Relaxed surfaces of CdBi6P4O20 (P-1)

Miller indices refer to the conventional cell with roughly a = 6.9 Å, b = 7.6 Å, c = 9.2 Å, alpha = 107.0°, beta = 93.9°, gamma = 112.3°. A slab's termination, or an adsorbate's site, needn't be the most stable one. Unless it was free, the lattice is the bulk crystal's, which may come from another functional.

A (001) slab (12 Bi, 2 Cd, 40 O and 8 P atoms), relaxed in r2SCAN:
62
Lattice="6.8953 0 0 -2.8611 6.9866 0 0 0 31.588" pbc="T T F"
Bi -1.641 6.54 7.475
O -0.881 4.667 7.593
O 2.877 6.655 7.968
O 1.076 2.305 8.285
Bi 5.678 2.771 8.46
O 2.8 0.586 8.71
O 3.417 3.008 9.144
P 2.274 1.977 9.186
O -2.27 6.137 9.535
P 3.096 6.52 9.479
O 5.756 0.894 10.175
O 2.264 5.453 10.209
O -0.834 3.572 10.405
O 1.854 1.918 10.681
Bi -0.131 5.652 10.9
Cd 3.238 3.825 11.451
Bi -0.093 2.11 11.953
O -2.078 5.65 12.149
O 0.796 4.22 12.325
O 4.414 2.246 12.574
O 0.748 6.842 12.879
P 3.558 1.298 13.451
O 2.114 1.834 13.486
P 4.406 5.728 13.639
O 3.316 4.648 13.817
O 6.716 0.122 14.021
Bi 0.95 4.894 14.315
O -1.27 5.418 14.536
O -0.077 2.949 14.685
O 4.06 1.234 14.913
Bi 1.046 1.354 15.618
Bi 4.956 3.182 15.97
O 1.943 3.302 16.675
O 6.079 1.587 16.903
O -2.484 6.104 17.052
Bi 2.191 6.628 17.273
O -0.713 4.414 17.567
O -0.174 6.874 17.771
P -1.264 5.794 17.949
O 3.889 2.702 18.102
P 2.445 3.238 18.137
O 2.394 4.681 18.709
O 1.589 2.29 19.014
O 5.207 0.316 19.263
O -1.675 5.873 19.439
Bi -0.799 2.426 19.635
Cd 2.765 0.711 20.137
Bi 3.272 5.871 20.688
O 4.149 2.618 20.907
O -0.059 0.964 21.183
O 0.247 3.642 21.413
O 0.878 6.07 21.379
P 0.046 5.003 22.109
O -1.484 5.385 22.053
O 2.586 1.528 22.444
P 3.729 2.559 22.402
O 3.203 3.95 22.878
Bi 0.325 1.765 23.128
O 4.927 2.231 23.303
O 0.265 4.868 23.62
O 4.022 6.856 23.995
Bi 4.783 4.983 24.113

A (001) slab (24 Bi, 4 Cd, 80 O and 16 P atoms), relaxed in r2SCAN:
124
Lattice="7.5497 0 0 -2.3236 12.7621 0 0 0 31.7845" pbc="T T F"
O 4.639 4.227 7.74
Cd 0.142 0.258 7.814
O 3.9 8.962 7.972
O -1.013 11.174 8.003
O 1.071 2.154 8.093
Bi -0.486 3.914 8.318
Bi 2.219 10.105 8.299
O 3.374 12.276 8.467
O 3.669 0.984 8.635
O -1.121 7.515 8.606
O 0.72 5.813 8.721
O 6.016 1.891 9.146
P 4.218 4.717 9.099
P 5.035 0.705 9.246
O 3.635 6.122 9.169
P 0.172 7.109 9.316
O 1.219 8.25 9.255
P -0.914 11.157 9.528
Bi 4.607 8.08 9.672
Bi 2.076 1.9 9.906
O 3.239 3.797 9.881
O 5.586 4.701 9.946
O 0.564 11.01 9.975
O -1.456 12.526 10.05
O -1.729 10.061 10.23
O 0.358 3.532 10.372
O 2.919 9.973 10.369
O 4.909 0.363 10.752
O -0.064 6.891 10.852
Bi 6.106 3.057 11.563
Bi 1.383 5.182 11.616
Bi 1.161 9.416 11.57
Bi 4.034 11.482 11.654
O 0.076 1.531 12.426
O 2.72 7.831 12.374
O -0.457 4.679 12.688
O 4.343 4.492 12.811
O 2.148 11.035 12.772
O -0.622 10.862 12.884
Bi 2.955 0.033 13.081
Bi 5.597 6.453 13.05
O 2.06 3.551 13.201
O 4.654 9.888 13.301
O 4.097 2.105 13.563
P 3.509 3.536 13.699
O -0.836 8.471 13.66
O 1.407 6.271 13.775
P 2.452 7.409 13.838
P -1.437 9.896 13.777
O 4.027 12.672 13.8
P -0.174 1.064 13.876
O 3.787 6.922 14.447
O 1.173 0.59 14.467
O 6.786 2.214 14.729
O 1.882 8.58 14.667
O 6.216 5.93 14.992
O 1.318 12.395 15.033
Bi 2.912 10.822 15.141
O 3.634 3.901 15.19
Bi 0.289 4.437 15.216
O -1.314 10.288 15.255
Cd 4.846 1.76 15.842
Cd 0.017 8.28 15.942
O 3.853 12.514 16.529
Bi 4.573 5.603 16.568
O 1.229 6.139 16.594
Bi -0.373 11.98 16.644
O 6.197 4.11 16.793
O 1.221 10.406 16.751
O 2.98 1.46 17.117
O 5.627 7.826 17.055
O 1.075 3.118 17.338
O 3.689 9.45 17.317
P 2.41 2.63 17.947
P 5.037 8.975 17.908
P 6.3 0.144 18.008
O 3.455 3.769 18.009
O -1.488 10.129 17.985
O 5.698 1.569 18.125
P 1.353 6.504 18.086
O 0.765 7.935 18.222
O 0.208 0.152 18.484
O 2.802 6.489 18.584
Bi 6.815 3.586 18.734
Bi 1.907 10.007 18.704
O 3.161 11.94 18.901
O 0.519 5.548 18.974
O 0.39 11.767 19.012
O 5.319 5.361 19.097
O 2.142 2.208 19.41
O 4.786 8.509 19.359
Bi -1.495 11.319 20.131
Bi 3.701 0.624 20.214
Bi 3.48 4.858 20.168
Bi -1.243 6.983 20.221
O 4.926 3.148 20.932
O -0.047 9.676 21.032
O 1.943 0.067 21.416
O 4.505 6.508 21.413
O 4.268 12.741 21.555
O 3.995 10.276 21.734
O -0.723 5.339 21.838
O 1.974 11.792 21.81
O 1.624 6.243 21.903
Bi 2.787 8.14 21.878
Bi 0.255 1.96 22.112
P 3.453 11.645 22.257
O 3.644 1.79 22.529
P 4.691 2.93 22.468
P -0.172 9.335 22.539
O 1.228 3.918 22.615
O -1.153 8.149 22.639
P 0.644 5.322 22.685
O 4.142 4.227 23.064
O 1.194 9.056 23.15
O 5.984 2.525 23.178
O -0.835 10.526 23.318
Bi 5.349 6.125 23.466
Bi 0.32 12.697 23.485
O 3.791 7.886 23.692
O 0.963 1.078 23.812
O 3.552 11.628 23.781
O 0.223 5.813 24.044
Cd 4.72 9.781 23.97

A (-211) slab (24 Bi, 4 Cd, 80 O and 16 P atoms), relaxed in r2SCAN with the first 52 atoms held:
124
Lattice="10.0489 0 0 4.3175 12.7976 0 0 0 27.56" pbc="T T F"
O 5.828 11.174 11.409
O 10.321 11.235 11.489
O 8.313 6.711 11.61
P 3.132 3.583 11.897
O 4.533 4.247 11.862
P 9.39 1.279 12.026
O 6.816 8.927 12.035
Bi 9.446 8.682 12.141
Bi 12.564 10.78 12.05
Cd 2.296 0.396 12.158
Bi 9.512 4.907 12.174
Bi 6.289 6.651 12.155
Bi 2.62 6.939 12.16
Bi 6.394 2.81 12.265
O 2.093 4.662 12.28
P 9.568 12.31 12.29
P 5.777 10.007 12.418
O 4.376 9.343 12.453
O 10.645 6.879 12.705
O 8.637 2.355 12.826
O 3.08 2.416 12.906
O 10.068 0.286 13.003
O 7.096 4.701 13.1
O 8.432 11.711 13.139
O 6.264 0.27 13.177
O 11.214 9.629 13.72
O 6.026 10.557 13.84
O 6.659 7.119 14.383
O 8.807 8.475 14.421
O 5.826 2.688 14.46
O 2.855 7.103 14.557
O 4.286 5.034 14.734
O 9.842 4.973 14.654
O 2.277 0.51 14.855
P 11.463 10.18 15.142
O 12.864 10.844 15.107
O 10.829 2.726 15.28
Bi 6.528 4.579 15.295
P 7.672 7.876 15.27
Bi 0.253 0.45 15.4
Bi 6.634 0.738 15.405
Bi 3.41 2.481 15.386
Cd 10.627 6.993 15.402
Bi 7.794 11.504 15.419
P 3.533 6.109 15.534
Bi 4.676 9.407 15.51
O 10.424 11.259 15.525
O 8.39 3.142 15.698
P 9.791 3.806 15.663
O 4.61 0.678 15.95
O 6.919 8.952 16.071
O 11.411 9.013 16.151
O 8.2 8.882 7.59
O 4.874 6.534 7.674
O 3.305 2.065 8.048
O 10.188 10.542 8.01
O 10.151 6.35 8.062
O 7.195 4.634 8.259
O 2.058 4.786 8.297
Cd 8.06 6.774 8.423
O 0.066 0.113 8.499
Bi 4.245 4.34 8.513
P 8.948 9.804 8.529
O 8.423 2.412 8.747
Bi 8.117 0.131 8.959
Bi 4.347 0.499 9.016
Bi 1.293 2.247 9.047
O 7.955 10.945 9.029
P 11.046 5.64 9.058
P 4.917 7.155 9.065
Bi 11.897 8.963 9.101
P 7.352 3.443 9.193
O 4.12 8.463 9.216
Bi 5.632 11.195 9.192
O 5.976 2.68 9.283
O 6.335 7.411 9.619
O 2.311 0.279 9.748
O 9.47 8.933 9.737
O 12.926 10.903 9.825
O 11.734 6.725 9.946
O 10.292 4.668 9.979
O 4.321 6.035 10.007
O 2.91 3.066 10.445
O 7.652 3.937 10.634
O 8.378 0.527 11.109
O 10.538 1.878 11.208
O 4.603 0.533 11.305
O 11.838 8.918 11.273
O 8.319 6.855 16.255
O 5.402 11.269 16.287
O 2.384 5.511 16.352
O 4.544 6.862 16.451
O 5.27 3.452 16.926
O 10.012 4.323 17.115
O 1.189 0.664 17.614
O 8.602 1.354 17.553
O 2.631 2.72 17.581
O 4.314 9.283 17.735
O 10.611 7.11 17.812
O 7.77 11.254 17.823
O 10.905 12.776 17.941
O 6.946 4.709 18.277
O 13.12 11.723 18.344
P 5.571 3.946 18.367
Bi 11.608 8.992 18.368
P 8.005 0.234 18.495
P 1.877 1.748 18.502
Bi 11.629 5.142 18.513
Bi 8.575 6.89 18.544
O 9.285 9.241 18.531
Bi 5.343 11.224 18.459
Bi 4.805 7.258 18.601
O 4.5 4.977 18.813
Bi 8.677 3.049 19.047
P 8.292 10.383 19.031
Cd 4.862 0.615 19.137
O 2.808 7.276 19.061
O 10.865 2.603 19.263
O 5.728 2.755 19.301
O 2.771 1.039 19.498
O 9.618 5.324 19.512
O 7.052 9.645 19.55
O 8.048 0.855 19.886
O 9.04 11.304 19.97

A (1-22) slab (24 Bi, 4 Cd, 80 O and 16 P atoms), relaxed in r2SCAN with the first 50 atoms held:
124
Lattice="10.1187 0 0 1.1822 12.9179 0 0 0 26.9967" pbc="T T F"
O 4.088 11.532 11.183
O 5.627 7.038 11.319
O 4.18 2.327 11.356
Bi 10.11 2.781 11.448
O 8.468 12.241 11.479
Bi 2.249 10.268 11.608
P 4.249 3.835 11.707
P 9.565 8.463 11.729
Bi 6.524 10.919 11.833
Cd 6.463 1.693 11.902
Bi 7.584 5.384 11.971
P 4.543 7.84 12.075
P 9.859 12.468 12.097
Bi 1.74 6.035 12.197
O 5.64 4.062 12.325
Bi 2.816 0.604 12.356
O 8.746 1.059 12.448
O 8.481 9.265 12.485
O 10.02 4.771 12.621
O 3.117 4.187 12.686
O 10.635 8.005 12.754
O 5.184 9.042 12.803
O 5.897 12.798 12.875
O 3.8 6.962 13.107
O 10.037 11.629 13.382
O 2.835 11.98 13.615
O 7.889 3.728 13.89
O 6.975 10.81 14.122
O 6.505 1.649 14.194
O 1.054 2.685 14.243
O 8.573 6.504 14.31
O 1.669 5.919 14.376
O 3.208 1.425 14.512
O 2.943 9.632 14.548
Bi 8.873 10.086 14.641
O 6.049 6.628 14.671
Bi 9.949 4.655 14.8
P 7.146 2.85 14.921
P 3.012 11.14 14.9
Bi 4.105 5.307 15.026
Cd 5.226 8.998 15.095
Bi 6.347 12.689 15.164
P 2.124 2.227 15.268
P 7.44 6.856 15.289
Bi 9.44 0.422 15.389
Bi 1.579 7.909 15.548
O 4.403 11.367 15.518
O 7.509 8.364 15.641
O 6.062 3.653 15.678
O 8.784 12.076 15.814
O 6.107 10.388 7.413
O 1.562 2.043 7.555
O 4.827 1.108 7.857
O 10.229 9.035 7.933
O 2.28 4.942 7.969
O 5.519 4.165 8.176
O 9.858 5.481 8.213
O 6.701 7.996 8.242
Bi 2.064 8.476 8.211
O 1.717 12.684 8.191
O 8.192 12.684 8.206
Bi 3.426 2.852 8.556
P 6.528 9.516 8.559
P 0.926 1.15 8.654
Bi 7.534 3.538 8.746
Cd 8.798 7.39 8.746
P 5.863 0.524 8.835
P 1.119 5.352 8.871
Bi 9.752 11.034 8.978
Bi 4.315 11.583 8.992
Bi 5.225 6.121 9.135
O 7.876 9.897 9.273
O 9.866 1.883 9.358
O 1.451 6.815 9.447
O 2.363 10.184 9.407
O 2.131 1.056 9.705
O 6.458 1.738 9.664
O 7.174 5.513 9.703
O 5.417 9.707 9.656
O 6.23 12.569 9.851
O 1.072 4.428 10.117
O 4.035 4.673 10.43
O 10.263 9.413 10.72
O 8.159 3.46 10.938
O 8.966 7.26 10.991
O 3.445 8.304 11.093
O 10.961 12.105 11.08
O 8.244 2.386 15.904
O 1.91 11.503 15.917
O 2.723 3.43 16.006
O 3.53 7.23 16.059
O 1.426 1.277 16.276
O 7.654 6.017 16.567
O 10.617 6.262 16.88
O 6.641 11.039 17.146
O 6.272 0.983 17.341
O 4.515 5.177 17.294
O 5.231 8.953 17.332
O 9.558 9.635 17.291
O 9.326 0.506 17.59
O 10.238 3.875 17.55
O 1.824 8.807 17.639
O 3.813 0.794 17.723
Bi 6.464 4.569 17.862
Bi 8.556 12.025 18.005
Bi 3.119 12.574 18.019
P 10.57 5.339 18.125
P 5.826 10.167 18.162
Cd 2.891 3.3 18.251
Bi 4.155 7.152 18.25
P 10.764 9.54 18.342
P 5.162 1.174 18.438
Bi 8.263 7.839 18.44
Bi 9.625 2.215 18.785
O 4.988 2.694 18.755
O 1.831 5.209 18.784
O 6.17 6.525 18.821
O 1.035 10.924 18.806
O 4.679 10.924 18.791
O 9.41 5.749 19.028
O 1.46 1.656 19.064
O 6.862 9.582 19.14
O 10.128 8.648 19.441
O 5.582 0.302 19.584

A (01-2) slab (18 Bi, 3 Cd, 60 O and 12 P atoms), relaxed in r2SCAN with the first 33 atoms held:
93
Lattice="6.8953 0 0 -0.4846 13.8661 0 0 0 28.0057" pbc="T T F"
O 1.779 4.948 11.595
O 1.082 0.508 12.046
Bi 3.53 0.925 12.359
Bi 4.035 11.266 12.491
O 4.098 5.137 12.553
O 1.789 10.757 12.601
O 6.282 6.701 12.703
O 6.379 11.787 12.742
P 2.645 4.702 12.849
O 5.451 1.969 13.29
O 2.568 3.215 13.265
Bi 1.257 7.704 13.512
P 0.573 11.006 13.521
O 3.872 13.076 13.536
Cd 0 0 14.003
O 6.402 4.218 14.034
O 2.173 5.567 14.047
O 4.237 8.299 13.959
O 0.009 9.648 13.971
O 2.539 0.79 14.469
P 5.838 2.86 14.484
Bi 5.154 6.162 14.494
O 3.843 10.651 14.741
O 0.959 11.897 14.715
P 3.766 9.164 15.157
O 0.032 2.079 15.264
O 0.129 7.165 15.302
O 4.622 3.109 15.404
Bi 2.375 2.601 15.514
O 2.313 8.729 15.452
Bi 2.881 12.941 15.646
O 5.329 13.358 15.959
O 4.632 8.919 16.411
O 4.383 10.848 8.03
O 5.387 2.429 8.162
O 4.137 4.628 8.238
Bi 6.332 6.266 8.18
O -0.041 10.46 8.222
O 2.118 12.51 8.211
Bi 0.742 2.419 8.363
O 2.961 2.415 8.735
O 0.64 4.586 8.797
O 1.284 7.383 8.783
O 5.276 8.529 8.788
P 5.484 10.087 8.777
Bi 4.003 12.867 8.841
P 4.27 3.2 8.865
O 0.66 0.177 9.538
Cd 2.624 5.464 9.602
O 2.284 9.657 9.624
Bi 1.111 11.618 9.801
P 1.747 8.291 9.984
O 5.613 6.202 10.122
O 5.416 10.484 10.28
O 4.519 3.393 10.381
O 0.374 2.376 10.502
O 2.893 7.462 10.637
P 0.169 0.832 10.844
O 3.158 12.512 10.789
O 0.576 8.405 10.984
O 5.619 0.468 11.104
Bi 5.232 8.122 11.097
Bi 6.174 4.496 11.481
Bi 0.236 9.37 16.525
Bi 1.179 5.745 16.909
O 0.792 13.398 16.901
O 5.835 5.461 17.022
O 3.253 1.354 17.217
P 6.241 13.034 17.162
O 3.517 6.405 17.369
O 6.037 11.49 17.504
O 1.892 10.473 17.625
O 0.995 3.382 17.726
O 0.798 7.664 17.883
P 4.663 5.575 18.022
Bi 5.3 2.248 18.205
O 4.126 4.209 18.382
Cd 3.787 8.403 18.403
O 5.751 13.69 18.468
P 2.14 10.666 19.141
Bi 2.408 1 19.165
P 0.926 3.779 19.229
O 1.135 5.337 19.218
O 5.127 6.484 19.223
O 5.771 9.28 19.209
O 3.449 11.451 19.271
Bi 5.669 11.447 19.642
O 4.293 1.356 19.795
O 6.451 3.406 19.784
Bi 0.079 7.601 19.825
O 2.274 9.238 19.768
O 1.024 11.438 19.844
O 2.028 3.018 19.976

A (001) slab (18 Bi, 3 Cd, 60 O and 12 P atoms), relaxed in r2SCAN with the first 35 atoms held:
93
Lattice="6.8953 0 0 -2.8611 6.9866 0 0 0 40.2503" pbc="T T F"
O 4.033 1.174 14.975
Bi 1.053 1.36 15.696
Bi 4.95 3.176 15.892
O 1.969 3.362 16.613
O 6.078 1.637 16.954
O -2.477 6.129 17.089
Bi 2.171 6.595 17.32
O -0.697 4.408 17.466
O -0.172 6.846 17.842
O 3.894 2.765 18.048
P -1.261 5.749 17.963
P 2.441 3.289 18.089
O 2.364 4.71 18.693
O 1.575 2.314 18.915
O 5.196 0.37 19.267
Bi -0.873 2.444 19.42
O -1.648 5.699 19.451
Cd 2.657 0.695 20.125
O 4.101 2.678 20.799
Bi 3.325 5.933 20.831
O 0.118 1.02 20.983
O 0.878 6.063 21.335
O 0.089 3.667 21.557
P 0.012 5.088 22.162
O -1.441 5.612 22.202
P 3.714 2.627 22.288
O 2.625 1.531 22.408
O 3.15 3.969 22.785
Bi 0.282 1.782 22.93
O 4.93 2.248 23.162
O 3.27 6.739 23.296
O 0.484 5.015 23.637
Bi 4.398 5.201 24.358
Bi 4.261 0.03 24.555
O 1.281 0.216 25.275
Bi -1.632 6.527 7.518
O -0.857 4.661 7.662
O 2.88 6.638 8.008
O 1.072 2.295 8.336
Bi 5.676 2.757 8.512
O 2.806 0.584 8.749
P 2.276 1.971 9.228
O 3.415 3.007 9.171
P 3.101 6.511 9.519
O -2.262 6.138 9.573
O 5.752 0.885 10.213
O 2.283 5.438 10.256
O -0.878 3.558 10.47
O 1.871 1.919 10.727
Bi -0.121 5.632 10.926
Cd 3.3 3.811 11.468
Bi -0.072 2.093 12.014
O -2.063 5.731 12.176
O 0.788 4.199 12.357
O 4.427 2.232 12.664
O 0.764 6.82 12.905
P 3.555 1.263 13.502
O 2.112 1.796 13.531
P 4.411 5.751 13.662
O 3.318 4.663 13.788
O 6.716 0.124 14.1
Bi 0.965 4.883 14.34
O -1.271 5.397 14.553
O -0.067 2.921 14.682
O 2.52 5.456 25.568
O 3.724 2.98 25.697
Bi 1.488 3.494 25.911
O 5.493 1.266 26.15
O -0.865 3.714 26.462
P 4.937 2.626 26.588
P 1.759 0.127 26.748
O 0.341 6.58 26.719
O 1.689 1.557 27.345
O -1.974 6.145 27.586
O 1.665 4.178 27.894
O 4.516 2.646 28.074
Bi 2.525 6.284 28.236
Cd -0.847 4.566 28.782
Bi 2.574 2.745 29.324
O 0.582 6.458 29.523
O 3.331 4.819 29.78
O 6.457 0.505 30.038
O 0.17 2.939 29.994
P -0.648 1.865 30.731
O 4.715 2.238 30.677
P 0.177 6.405 31.023
O -0.963 5.37 31.079
O 2.508 0.807 31.501
Bi 3.672 5.62 31.739
O 1.381 6.082 31.914
O -0.427 1.738 32.242
O 3.31 3.715 32.589
Bi 4.085 1.85 32.732
